Relaxed structures from a DFT study of interstitial H in amorphous In-Ga-Sn-Zn oxide (In:Ga:Sn:Zn = 2:1:1:2)

They can include metastable forms and reference structures, such as a clean host or a free molecule. Learned potentials proposed many of the starting structures, and made any amorphous part.

A periodic cell (Ga10HIn20O85Sn10Zn20, charge -1), relaxed in HSE06:
146
Lattice="12.2113 0 0 0 12.2113 0 0 0 12.2113" pbc="T T T"
O 10.1 0.315 0.047
O 0.614 10.909 0.028
O 4.774 8.205 0.141
Zn 10.608 2.436 0.156
O 1.886 8.066 0.175
Sn 6.073 9.693 0.282
Zn 8.191 0.264 0.527
O 4.956 2.194 0.519
In 5.865 6.424 0.58
O 1.505 5.433 0.735
Sn 1.418 0.411 0.819
Zn 6.838 3.113 0.773
O 7.656 10.752 1.115
In 10.858 10.781 1.103
O 5.022 11.277 1.068
O 8.316 2.027 1.393
In 9.052 5.389 1.516
Ga 2.539 6.876 1.512
O 9.028 7.567 1.531
Zn 1.593 9.616 1.463
O 11.588 3.373 1.556
O 11.899 8.998 1.631
O 6.869 4.851 1.765
O 6.478 8.46 1.923
O 1.994 1.954 1.969
O 4.255 6.287 1.953
Ga 0.215 4.986 2.097
O 12.103 0.162 2.331
O 2.251 11.314 2.266
In 3.949 2.223 2.414
O 10.901 5.908 2.493
O 2.779 8.528 2.687
Zn 4.097 11.187 2.796
In 10.577 8.034 2.939
O 1.462 6.263 3.003
In 7.357 10.145 3.038
O 9.751 10.322 2.982
In 12.177 2.198 3.139
In 4.838 7.877 3.231
Sn 8.493 2.171 3.373
O 9.061 4.093 3.428
O 4.645 0.695 3.59
O 4.069 3.902 3.56
O 6.556 2.622 3.66
O 5.202 9.896 3.727
O 7.862 0.124 3.769
In 6.02 4.689 3.817
O 0.32 4.186 3.946
O 10.237 1.418 3.97
Ga 1.759 7.855 4.081
In 1.151 11.794 4.14
In 2.422 4.852 4.334
O 6.298 6.706 4.287
O 12.155 8.332 4.301
O 9.476 6.97 4.411
Sn 9.792 11.684 4.446
In 10.515 5.111 4.636
O 1.183 1.633 4.749
O 3.295 6.749 4.75
Ga 7.85 7.49 4.95
O 7.696 9.295 4.87
Sn 6.018 1.125 4.986
O 2.73 11.008 5.155
O 11.588 11.326 5.222
H 1.929 8.585 5.539
Zn 4.588 10.333 5.472
O 7.807 1.774 5.886
O 6.121 4.405 5.975
O 5.968 11.602 6.029
O 11.531 6.11 6.24
O 2.434 3.972 6.285
O 9.026 11.291 6.265
In 12.2 8.233 6.353
O 4.869 1.876 6.483
O 9.447 4.446 6.507
Zn 3.298 7.472 6.567
Zn 7.397 10.164 6.576
Sn 1.429 2.208 6.678
Zn 7.683 3.568 6.709
O 7.869 7.124 6.759
Zn 6.29 6.094 6.945
O 3.804 9.306 6.931
O 1.307 0.261 7.017
Zn 4.436 3.756 6.991
Ga 2.392 10.752 6.962
Zn 0.798 5.181 7.133
Ga 8.55 0.625 7.168
O 0.005 3.423 7.418
O 4.412 6.162 7.382
O 0.791 9.905 7.396
In 11.624 11.574 7.396
O 10.277 1.12 7.534
In 9.706 6.456 7.506
O 1.472 7.014 7.539
O 10.578 8.364 7.59
Zn 5.308 0.408 7.704
In 10.233 3.166 8.133
O 3.721 11.538 8.184
O 6.728 9.732 8.306
O 7.22 0.346 8.438
O 2.106 2.267 8.635
O 8.105 3.134 8.659
Zn 4.613 9.679 8.74
O 4.569 4.061 8.953
O 6.725 6.024 9.009
O 10.438 10.914 9.075
O 9.903 5.15 9.217
Ga 1.55 7.837 9.159
Zn 7.087 8.053 9.313
Ga 10.504 9.068 9.349
Sn 4.658 6.047 9.368
In 2.677 0.482 9.498
O 0.688 11.968 9.539
O 4.987 7.965 9.637
O 9.128 7.856 9.683
O 2.551 9.32 9.67
Zn 7.176 1.805 9.785
Zn 7.038 10.974 9.806
O 4.722 1.429 9.999
O 10.872 2.316 9.999
O 0.028 8.51 9.996
In 0.75 2.739 10.136
O 2.6 6.481 10.06
In 7.934 4.786 10.167
In 11.071 0.23 10.429
O 0.292 4.768 10.381
Zn 1.028 10.279 10.429
O 5.234 10.693 10.708
Sn 4.574 3.311 10.814
Ga 10.796 5.215 10.861
O 6.658 3.33 11.03
O 2.601 3.486 11.1
Zn 3.456 8.367 11.078
O 7.416 9.128 11.123
O 7.017 0.409 11.194
Ga 1.919 5.195 11.209
O 4.733 5.311 11.323
O 2.929 0.27 11.611
O 10.311 9.509 11.625
Sn 4.981 0.261 11.686
O 7.739 6.283 11.747
O 0.287 1.502 11.768
O 10.732 6.746 11.789
Sn 8.998 7.976 11.761
O 9.594 4.196 11.906
Zn 12.062 8.126 12.042

A periodic cell (Ga10HIn20O85Sn10Zn20, charge -1), relaxed in r2SCAN:
146
Lattice="12.2113 0 0 0 12.2113 0 0 0 12.2113" pbc="T T T"
O 10.046 0.308 0.047
O 0.648 10.86 0.04
O 1.842 7.952 0.07
O 4.718 8.218 0.107
Sn 6.038 9.701 0.237
Zn 10.358 2.419 0.278
Zn 8.151 0.262 0.547
O 4.936 2.225 0.562
In 5.843 6.445 0.576
O 1.518 5.368 0.746
Zn 6.829 3.099 0.794
Sn 1.435 0.393 0.856
O 7.68 10.72 1.064
In 10.864 10.788 1.08
O 5.042 11.305 1.062
Zn 1.615 9.614 1.324
O 8.381 2.051 1.385
O 11.552 3.369 1.476
In 9.025 5.448 1.508
Ga 2.547 6.825 1.462
O 8.998 7.645 1.548
O 11.913 8.976 1.612
O 6.856 4.855 1.74
O 6.458 8.439 1.867
O 1.976 1.989 1.972
O 4.258 6.274 1.974
Ga 0.192 4.976 2.109
O 12.09 0.122 2.335
O 2.263 11.311 2.27
O 10.896 5.965 2.447
In 3.915 2.316 2.528
O 2.801 8.579 2.474
Zn 4.102 11.22 2.777
In 10.609 8.07 2.935
O 1.474 6.303 2.997
In 7.378 10.113 2.992
O 9.77 10.303 2.97
In 12.167 2.197 3.103
In 4.837 7.924 3.215
Sn 8.501 2.209 3.409
O 8.973 4.16 3.446
O 6.526 2.583 3.598
O 7.816 0.09 3.736
O 4.574 0.7 3.651
O 4.035 4.004 3.708
O 5.24 9.949 3.682
In 6.052 4.691 3.793
O 10.237 1.387 3.93
O 0.116 4.171 3.914
Ga 1.786 7.96 3.879
In 1.128 11.725 4.145
O 6.316 6.728 4.28
O 9.533 7.044 4.41
O 0.158 8.556 4.361
Sn 9.782 11.662 4.454
In 2.419 5.057 4.59
O 1.173 1.591 4.732
In 10.484 5.11 4.657
O 3.305 7.333 4.741
O 7.755 9.325 4.846
Sn 6.126 0.987 4.919
Ga 7.875 7.516 4.925
O 2.634 10.702 5.105
O 11.568 11.281 5.259
Zn 4.588 10.236 5.444
O 7.957 1.769 5.785
O 6.256 4.424 5.944
O 5.986 11.482 6.012
O 11.398 6.262 6.267
O 9.034 11.303 6.288
In 12.097 8.286 6.376
O 5.186 1.772 6.508
O 9.46 4.496 6.521
Zn 7.437 10.129 6.589
Sn 1.285 2.091 6.691
Zn 7.774 3.531 6.681
Zn 0.82 5.29 6.672
O 7.859 7.211 6.749
Zn 3.339 7.509 6.653
O 2.842 3.414 6.808
Zn 6.324 6.127 6.9
O 1.331 0.145 6.975
Zn 4.827 3.582 7.004
O 3.839 9.325 6.991
Ga 2.42 10.705 6.971
O 12.206 3.546 7.129
Ga 8.636 0.666 7.181
O 4.445 6.132 7.309
O 1.49 7.129 7.404
O 0.827 9.839 7.429
In 11.614 11.497 7.447
O 10.378 1.151 7.542
In 9.661 6.556 7.599
O 10.475 8.536 7.592
Zn 5.39 0.274 7.701
H 2.766 3.514 7.784
In 10.316 3.234 8.123
O 3.719 11.573 8.183
O 6.743 9.75 8.318
O 7.295 0.341 8.436
O 8.134 3.112 8.633
O 1.766 2.179 8.752
Zn 4.634 9.736 8.804
O 4.578 4.027 8.944
O 6.74 6.008 8.972
Ga 1.523 7.897 9.062
O 10.306 10.965 9.091
O 9.904 5.162 9.23
Sn 4.659 6.032 9.313
Zn 7.068 8.047 9.282
Ga 10.447 9.126 9.407
In 2.601 0.463 9.507
O 0.604 11.874 9.502
O 4.992 7.959 9.598
O 9.106 7.826 9.658
O 2.542 9.349 9.658
Zn 7.195 1.811 9.768
Zn 7.108 10.98 9.817
O 2.586 6.491 9.942
O 4.673 1.45 10
O 10.829 2.389 10.038
O 12.206 8.489 9.962
In 7.934 4.774 10.17
In 11.017 0.292 10.403
In 0.698 2.783 10.396
O 0.267 4.827 10.419
Zn 0.991 10.242 10.443
O 5.229 10.714 10.671
Sn 4.572 3.326 10.849
Ga 10.763 5.206 10.893
O 6.66 3.318 11.039
Zn 3.425 8.319 11.018
O 2.595 3.553 11.103
O 7.405 9.158 11.073
O 7.013 0.429 11.189
Ga 1.916 5.284 11.186
O 4.709 5.347 11.301
O 2.907 0.259 11.615
O 10.316 9.504 11.565
Sn 4.964 0.29 11.676
O 7.709 6.314 11.741
O 0.232 1.386 11.815
O 10.673 6.741 11.819
Sn 8.962 7.993 11.762
O 9.505 4.213 11.902
Zn 12.053 8.065 12.013

A periodic cell (Ga10HIn20O85Sn10Zn20, charge -1), relaxed in HSE06:
146
Lattice="12.2113 0 0 0 12.2113 0 0 0 12.2113" pbc="T T T"
O 10.065 0.294 0.037
O 1.841 7.959 0.079
O 4.744 8.229 0.097
O 0.659 10.857 0.059
Sn 6.037 9.717 0.246
Zn 10.37 2.43 0.252
Zn 8.168 0.255 0.521
O 4.938 2.24 0.558
In 5.848 6.456 0.567
O 1.508 5.379 0.741
Zn 6.836 3.114 0.777
Sn 1.445 0.387 0.866
O 5.024 11.309 1.045
O 7.644 10.744 1.092
In 10.879 10.792 1.095
O 8.381 2.052 1.367
Zn 1.615 9.615 1.35
O 11.581 3.35 1.457
In 9.024 5.464 1.495
Ga 2.542 6.821 1.461
O 8.997 7.642 1.536
O 11.91 8.984 1.642
O 6.867 4.868 1.732
O 6.451 8.461 1.873
O 1.995 1.969 1.985
O 4.263 6.299 1.952
Ga 0.184 4.965 2.11
O 12.103 0.133 2.337
O 2.261 11.316 2.287
O 10.898 5.972 2.406
In 3.924 2.323 2.512
O 2.782 8.554 2.487
Zn 4.112 11.248 2.775
In 10.602 8.056 2.924
O 1.496 6.255 3.002
In 7.359 10.118 3.002
O 9.766 10.323 2.97
In 12.164 2.2 3.101
In 4.834 7.926 3.207
Sn 8.512 2.214 3.372
O 8.985 4.154 3.422
O 4.621 0.73 3.626
O 6.567 2.599 3.617
O 7.818 0.103 3.741
O 4.071 4.015 3.665
O 5.219 9.944 3.681
In 6.078 4.691 3.79
O 10.224 1.385 3.905
O 0.05 4.159 3.901
Ga 1.777 7.909 3.88
In 1.121 11.754 4.149
O 6.321 6.721 4.255
O 9.524 7.025 4.378
O 0.162 8.509 4.38
Sn 9.774 11.675 4.445
In 2.475 5.05 4.6
In 10.472 5.099 4.647
O 1.147 1.605 4.746
O 3.314 7.335 4.74
O 7.74 9.31 4.837
Sn 6.152 1.002 4.914
Ga 7.874 7.505 4.911
O 2.634 10.793 5.127
O 11.556 11.31 5.242
Zn 4.559 10.271 5.437
O 7.962 1.755 5.8
O 6.259 4.427 5.945
O 5.985 11.495 5.992
O 11.404 6.241 6.245
O 9.032 11.304 6.272
In 12.11 8.259 6.389
O 5.211 1.782 6.492
O 9.472 4.475 6.519
Zn 0.827 5.26 6.633
Zn 7.425 10.137 6.575
Sn 1.264 2.093 6.701
Zn 7.78 3.519 6.673
O 7.882 7.171 6.725
Zn 3.332 7.516 6.655
O 2.842 3.353 6.867
Zn 6.328 6.12 6.914
O 1.29 0.165 6.994
Zn 4.818 3.587 7
O 3.808 9.345 6.982
Ga 2.396 10.727 6.98
Ga 8.625 0.653 7.184
O 12.194 3.527 7.155
O 4.451 6.154 7.326
O 1.485 7.132 7.418
O 0.799 9.855 7.395
In 11.6 11.499 7.431
O 10.358 1.138 7.564
In 9.675 6.513 7.562
O 10.489 8.474 7.598
Zn 5.372 0.278 7.675
H 2.779 3.394 7.844
In 10.309 3.215 8.142
O 3.697 11.592 8.188
O 6.726 9.744 8.306
O 7.282 0.338 8.436
O 8.141 3.121 8.641
O 1.746 2.164 8.778
Zn 4.614 9.723 8.793
O 4.586 4.037 8.952
O 6.738 6.016 8.978
Ga 1.526 7.876 9.081
O 10.345 10.944 9.09
O 9.895 5.167 9.225
Sn 4.665 6.033 9.318
Zn 7.066 8.061 9.305
Ga 10.463 9.105 9.389
In 2.596 0.467 9.53
O 0.624 11.86 9.523
O 4.985 7.952 9.602
O 9.101 7.856 9.681
O 2.54 9.33 9.658
Zn 7.185 1.818 9.763
Zn 7.079 10.981 9.807
O 4.663 1.467 10.02
O 2.585 6.482 9.955
O 12.209 8.487 9.963
O 10.835 2.366 10.055
In 7.928 4.789 10.168
In 11.047 0.274 10.408
In 0.699 2.782 10.414
O 0.256 4.812 10.435
Zn 0.997 10.229 10.455
O 5.231 10.729 10.676
Sn 4.573 3.338 10.85
Ga 10.756 5.227 10.885
O 6.656 3.337 11.027
Zn 3.426 8.309 11.028
O 2.603 3.562 11.101
O 7.408 9.181 11.096
O 6.997 0.447 11.194
Ga 1.905 5.278 11.188
O 4.724 5.351 11.295
O 2.914 0.264 11.626
O 10.325 9.509 11.605
Sn 4.964 0.299 11.675
O 7.705 6.335 11.731
O 0.26 1.371 11.812
O 10.668 6.761 11.8
Sn 8.964 8.011 11.762
O 9.505 4.237 11.899
Zn 12.042 8.083 12.031

A periodic cell (Ga10HIn20O85Sn10Zn20, charge -1), relaxed in r2SCAN:
146
Lattice="12.2113 0 0 0 12.2113 0 0 0 12.2113" pbc="T T T"
O 10.131 0.368 0
O 1.843 8.049 0.072
O 4.742 8.224 0.141
Sn 6.077 9.707 0.269
Zn 8.248 0.278 0.514
O 4.934 2.216 0.563
In 5.834 6.431 0.609
Sn 1.423 0.475 0.7
Zn 6.811 3.117 0.791
O 1.629 5.398 0.806
O 7.742 10.73 1.066
In 10.872 10.851 1.08
O 5.118 11.326 1.096
Zn 1.646 9.718 1.247
O 8.282 2.032 1.381
O 11.542 3.416 1.491
In 9.052 5.448 1.497
Ga 2.528 6.978 1.493
O 9.055 7.647 1.594
O 11.968 9.081 1.643
O 1.981 2.075 1.792
O 6.847 4.858 1.77
O 6.508 8.444 1.889
Ga 0.238 5.021 2.049
O 4.22 6.309 2.021
O 12.081 0.149 2.184
O 2.271 11.397 2.173
O 2.895 8.706 2.449
In 3.87 2.249 2.505
O 10.927 5.95 2.497
Zn 4.088 11.199 2.735
In 0.024 2.203 3.026
O 1.414 6.552 2.979
In 10.691 8.089 2.955
In 7.453 10.116 2.995
O 9.768 10.326 3.013
In 4.884 7.933 3.216
Sn 8.515 2.224 3.339
O 9.028 4.169 3.433
O 4.033 3.969 3.646
O 4.547 0.68 3.686
O 6.55 2.595 3.669
O 5.25 9.969 3.665
O 7.811 0.112 3.758
O 0.418 4.237 3.846
In 6.037 4.665 3.819
O 10.242 1.424 3.916
Ga 1.926 8.42 3.997
In 1.104 11.644 4.07
In 2.442 5.205 4.181
O 6.317 6.689 4.291
O 0.134 8.559 4.374
O 1.244 1.452 4.492
O 9.591 7.074 4.466
Sn 9.781 11.711 4.47
In 10.574 5.135 4.594
O 3.26 7.283 4.736
Sn 6.131 0.982 4.928
Ga 7.893 7.473 4.925
O 7.657 9.269 4.863
O 2.415 10.175 4.896
O 11.564 11.327 5.245
Zn 4.7 10.16 5.438
O 7.873 1.733 5.89
O 6.18 4.375 6.011
O 5.985 11.486 6.024
O 2.432 4.791 6.227
O 11.528 6.148 6.226
O 9.005 11.282 6.271
Sn 2.228 1.955 6.351
In 12.108 8.236 6.374
O 4.967 1.707 6.489
O 9.506 4.447 6.465
O 1.613 0.012 6.64
Zn 3.28 7.521 6.649
Zn 7.459 10.098 6.602
Zn 7.791 3.542 6.655
H 3.188 5.242 6.686
O 7.858 7.11 6.737
O 3.879 9.309 6.929
Ga 2.427 10.563 6.893
Zn 6.295 6.086 6.957
Ga 8.64 0.615 7.215
Zn 4.884 3.457 7.193
Zn 0.74 5.21 7.182
O 4.403 6.18 7.365
O 0.803 9.823 7.416
In 11.79 11.647 7.377
O 10.367 1.141 7.547
In 9.69 6.446 7.503
O 1.479 7.137 7.481
O 10.458 8.402 7.551
Zn 5.424 0.235 7.729
O 0.064 3.611 7.893
In 10.256 3.214 8.165
O 3.797 11.477 8.195
O 6.763 9.728 8.328
O 7.296 0.322 8.466
O 2.212 2.118 8.506
O 8.086 3.156 8.633
Zn 4.665 9.74 8.81
O 4.623 4.066 8.957
O 6.711 6.044 9.019
O 10.434 10.935 9.025
O 9.866 5.208 9.238
Ga 1.53 7.85 9.156
Zn 7.101 8.044 9.32
Ga 10.459 9.102 9.308
O 0.677 11.986 9.314
Sn 4.636 6.066 9.383
In 2.733 0.442 9.505
O 4.974 7.991 9.632
O 2.538 9.343 9.642
O 9.126 7.869 9.712
Zn 7.193 1.823 9.786
In 0.744 2.845 9.809
Zn 7.13 10.965 9.847
O 4.801 1.449 10
O 2.573 6.454 10.006
O 12.193 8.512 9.953
O 10.748 2.363 10.077
In 7.933 4.808 10.209
Zn 0.964 10.309 10.283
In 11.078 0.278 10.354
O 0.262 4.795 10.537
O 5.261 10.707 10.711
Sn 4.567 3.311 10.847
Ga 10.772 5.282 10.878
O 6.656 3.346 11.05
O 2.59 3.496 10.973
Zn 3.447 8.418 11.057
O 7.42 9.169 11.092
O 7.07 0.419 11.191
Ga 1.923 5.187 11.244
O 4.699 5.332 11.339
O 0.378 1.52 11.543
O 2.991 0.212 11.585
O 10.333 9.545 11.639
Sn 5.038 0.295 11.698
O 7.714 6.351 11.786
Sn 8.994 8.034 11.801
O 9.527 4.269 11.889
O 10.714 6.787 11.859
Zn 12.035 8.192 12.014
O 0.641 10.931 12.101
Zn 10.705 2.514 12.19

A periodic cell (Ga10HIn20O85Sn10Zn20, charge -1), relaxed in HSE06:
146
Lattice="12.2113 0 0 0 12.2113 0 0 0 12.2113" pbc="T T T"
O 1.843 8.047 0.082
O 4.768 8.232 0.134
Sn 6.076 9.724 0.279
Zn 8.252 0.278 0.497
O 4.934 2.228 0.552
In 5.843 6.438 0.597
Sn 1.431 0.463 0.704
Zn 6.815 3.131 0.773
O 1.635 5.399 0.806
O 7.701 10.759 1.094
In 10.882 10.853 1.102
O 5.089 11.33 1.07
Zn 1.649 9.714 1.259
O 8.268 2.03 1.38
O 11.572 3.402 1.496
In 9.064 5.446 1.494
Ga 2.53 6.976 1.499
O 9.062 7.62 1.587
O 11.97 9.087 1.677
O 1.999 2.044 1.806
O 6.858 4.868 1.767
O 6.509 8.469 1.894
O 4.235 6.331 2.002
Ga 0.256 5.01 2.054
O 12.088 0.146 2.18
O 2.267 11.396 2.182
In 3.885 2.262 2.483
O 10.945 5.943 2.486
O 2.888 8.695 2.457
Zn 4.098 11.232 2.731
In 10.695 8.069 2.948
In 0.038 2.195 3.026
O 1.433 6.524 2.982
In 7.442 10.124 3.008
O 9.756 10.345 3.018
In 4.889 7.939 3.201
Sn 8.526 2.226 3.318
O 9.071 4.154 3.405
O 4.043 3.985 3.612
O 4.592 0.716 3.662
O 6.592 2.62 3.7
O 5.23 9.965 3.663
O 7.81 0.125 3.768
O 0.428 4.227 3.845
In 6.04 4.67 3.815
O 10.231 1.413 3.899
Ga 1.933 8.426 4.007
In 1.076 11.637 4.057
In 2.455 5.204 4.182
O 6.32 6.685 4.266
O 9.586 7.057 4.438
O 0.142 8.52 4.386
O 1.199 1.423 4.505
Sn 9.771 11.719 4.472
In 10.585 5.127 4.573
O 3.265 7.294 4.735
Sn 6.154 0.997 4.929
Ga 7.893 7.463 4.91
O 7.645 9.256 4.856
O 2.388 10.192 4.896
O 11.546 11.33 5.244
Zn 4.667 10.188 5.428
O 7.884 1.722 5.905
O 6.187 4.382 6.01
O 5.978 11.492 6.002
O 2.448 4.823 6.217
O 11.531 6.13 6.2
O 8.997 11.284 6.262
Sn 2.195 1.948 6.359
In 12.11 8.216 6.376
O 5.016 1.716 6.482
O 9.527 4.42 6.455
Zn 7.798 3.532 6.647
Zn 3.276 7.531 6.649
Zn 7.443 10.106 6.592
O 1.588 0.013 6.673
H 3.193 5.277 6.681
O 7.879 7.066 6.71
O 3.85 9.33 6.923
Ga 2.397 10.566 6.898
Zn 6.296 6.082 6.968
Ga 8.638 0.607 7.221
Zn 4.865 3.465 7.173
Zn 0.744 5.195 7.162
O 4.401 6.196 7.375
O 0.775 9.82 7.402
In 11.783 11.644 7.382
In 9.701 6.397 7.461
O 1.469 7.141 7.489
O 10.363 1.127 7.56
O 10.467 8.34 7.553
Zn 5.416 0.234 7.711
O 0.045 3.632 7.929
In 10.256 3.197 8.178
O 3.788 11.487 8.204
O 6.748 9.722 8.322
O 7.294 0.317 8.468
O 2.174 2.106 8.537
O 8.103 3.161 8.636
Zn 4.65 9.736 8.808
O 4.618 4.075 8.95
O 6.703 6.051 9.02
O 10.453 10.915 9.034
O 9.852 5.22 9.237
Ga 1.526 7.841 9.167
Zn 7.095 8.057 9.349
Ga 10.468 9.081 9.281
O 0.674 11.967 9.33
Sn 4.636 6.065 9.382
In 2.721 0.442 9.509
O 4.962 7.983 9.632
O 2.534 9.328 9.647
O 9.12 7.905 9.739
Zn 7.186 1.828 9.78
In 0.737 2.847 9.827
Zn 7.112 10.965 9.843
O 4.795 1.465 10.01
O 2.569 6.448 10.012
O 12.19 8.51 9.955
O 10.762 2.339 10.08
In 7.927 4.823 10.202
Zn 0.964 10.295 10.293
In 11.093 0.262 10.367
O 0.25 4.779 10.569
O 5.266 10.717 10.715
Sn 4.568 3.321 10.836
Ga 10.763 5.298 10.872
O 6.653 3.364 11.034
O 2.601 3.509 10.975
Zn 3.448 8.396 11.064
O 7.423 9.185 11.121
O 7.053 0.434 11.195
Ga 1.916 5.185 11.247
O 4.715 5.336 11.326
O 2.99 0.222 11.58
O 0.388 1.509 11.555
Sn 5.032 0.303 11.687
O 10.333 9.546 11.703
O 7.71 6.365 11.77
O 10.711 6.801 11.845
Sn 8.996 8.042 11.808
O 9.535 4.284 11.895
Zn 12.023 8.21 12.031
O 0.652 10.926 12.115
O 10.14 0.347 12.209
Zn 10.737 2.517 12.185

A periodic cell (Ga10In20O85Sn10Zn20), relaxed in r2SCAN:
145
Lattice="12.2113 0 0 0 12.2113 0 0 0 12.2113" pbc="T T T"
O 10.099 0.356 0.048
Zn 10.641 2.46 0.114
O 1.861 8.089 0.138
O 4.783 8.2 0.118
Sn 6.096 9.696 0.263
Zn 8.192 0.299 0.54
O 4.899 2.2 0.547
In 5.817 6.391 0.581
O 1.46 5.471 0.676
Sn 1.383 0.472 0.795
Zn 6.786 3.094 0.796
O 7.744 10.738 1.064
In 10.812 10.793 1.098
O 5.095 11.299 1.104
Zn 1.602 9.686 1.339
O 8.281 2.045 1.413
In 9.03 5.394 1.509
Ga 2.474 6.902 1.533
O 11.546 3.418 1.551
O 9.04 7.597 1.574
O 11.919 9.031 1.652
O 6.816 4.842 1.762
O 1.935 2.048 1.922
O 6.5 8.497 1.919
O 4.21 6.312 1.993
Ga 0.204 5.021 2.103
O 2.232 11.368 2.238
O 12.064 0.184 2.318
In 3.871 2.306 2.49
O 10.865 5.921 2.541
O 2.822 8.625 2.556
Zn 4.076 11.211 2.756
O 1.414 6.273 2.97
In 10.65 8.052 2.977
In 7.399 10.175 3.015
O 9.759 10.295 3.019
In 12.146 2.233 3.14
In 4.868 7.929 3.184
Sn 8.429 2.185 3.406
O 8.925 4.148 3.479
O 6.439 2.579 3.615
O 7.839 0.107 3.745
O 4.443 0.702 3.684
O 4.007 4.002 3.657
O 5.174 9.954 3.718
In 6.029 4.692 3.815
O 10.206 1.46 3.993
O 0.232 4.199 4.012
In 1.103 11.764 4.13
Ga 1.953 8.505 4.159
O 6.293 6.729 4.29
In 2.355 5.068 4.359
O 0.15 8.453 4.41
O 9.573 7.092 4.53
Sn 9.763 11.709 4.459
O 1.269 1.62 4.667
In 10.486 5.106 4.66
O 3.094 7.159 4.83
Ga 7.862 7.517 4.949
O 7.605 9.313 4.88
Sn 5.911 1.134 5.005
O 2.374 10.281 4.971
O 11.552 11.344 5.242
Zn 4.705 10.189 5.511
O 7.748 1.773 5.858
O 6.115 4.384 5.962
O 5.897 11.608 6.054
O 2.408 4.054 6.264
O 11.5 6.078 6.333
O 8.979 11.285 6.27
In 12.099 8.159 6.411
O 4.749 1.885 6.508
O 9.413 4.444 6.508
Sn 1.532 2.165 6.603
Zn 7.4 10.152 6.607
Zn 7.657 3.557 6.727
Zn 3.333 7.449 6.71
O 1.43 0.123 6.774
O 7.833 7.151 6.764
Zn 6.315 6.061 6.944
O 3.817 9.29 6.936
Ga 2.379 10.632 6.935
Zn 4.406 3.795 6.981
Zn 0.8 5.138 7.137
Ga 8.53 0.632 7.16
O 4.423 6.073 7.348
O 0.786 9.809 7.417
In 11.653 11.556 7.402
O 10.276 1.112 7.485
O 0.071 3.335 7.476
O 1.49 7.034 7.497
In 9.642 6.471 7.578
O 10.473 8.415 7.597
Zn 5.278 0.444 7.747
In 10.226 3.162 8.097
O 3.719 11.494 8.151
O 6.719 9.738 8.323
O 7.195 0.355 8.43
O 2.188 2.176 8.539
O 8.084 3.116 8.65
Zn 4.62 9.729 8.8
O 4.576 4.037 8.95
O 6.732 6.011 9.022
Ga 1.536 7.851 9.143
O 10.41 10.92 9.075
O 9.891 5.126 9.221
Zn 7.076 8.042 9.306
Sn 4.656 6.024 9.369
Ga 10.461 9.078 9.385
O 0.664 11.969 9.407
In 2.693 0.421 9.514
O 4.965 7.959 9.588
O 9.118 7.803 9.692
O 2.539 9.343 9.667
Zn 7.18 1.803 9.794
Zn 7.054 10.991 9.809
O 4.714 1.396 9.987
O 10.845 2.326 9.965
In 0.737 2.755 9.957
O 2.593 6.486 10.02
O 0.006 8.5 9.981
In 7.939 4.757 10.201
O 0.284 4.79 10.289
In 11.063 0.242 10.417
Zn 0.981 10.285 10.391
O 5.222 10.693 10.709
Sn 4.542 3.289 10.816
Ga 10.805 5.21 10.854
O 6.632 3.31 11.048
O 2.552 3.465 11.016
Zn 3.443 8.361 11.07
O 7.42 9.121 11.087
O 7.024 0.404 11.193
Ga 1.899 5.189 11.17
O 4.677 5.298 11.336
O 2.921 0.228 11.62
O 10.322 9.488 11.604
Sn 4.982 0.27 11.711
O 0.295 1.531 11.675
O 7.731 6.267 11.793
O 10.73 6.721 11.828
Sn 8.986 7.963 11.788
O 9.579 4.184 11.883
Zn 12.057 8.109 12.041
O 0.57 10.952 12.185
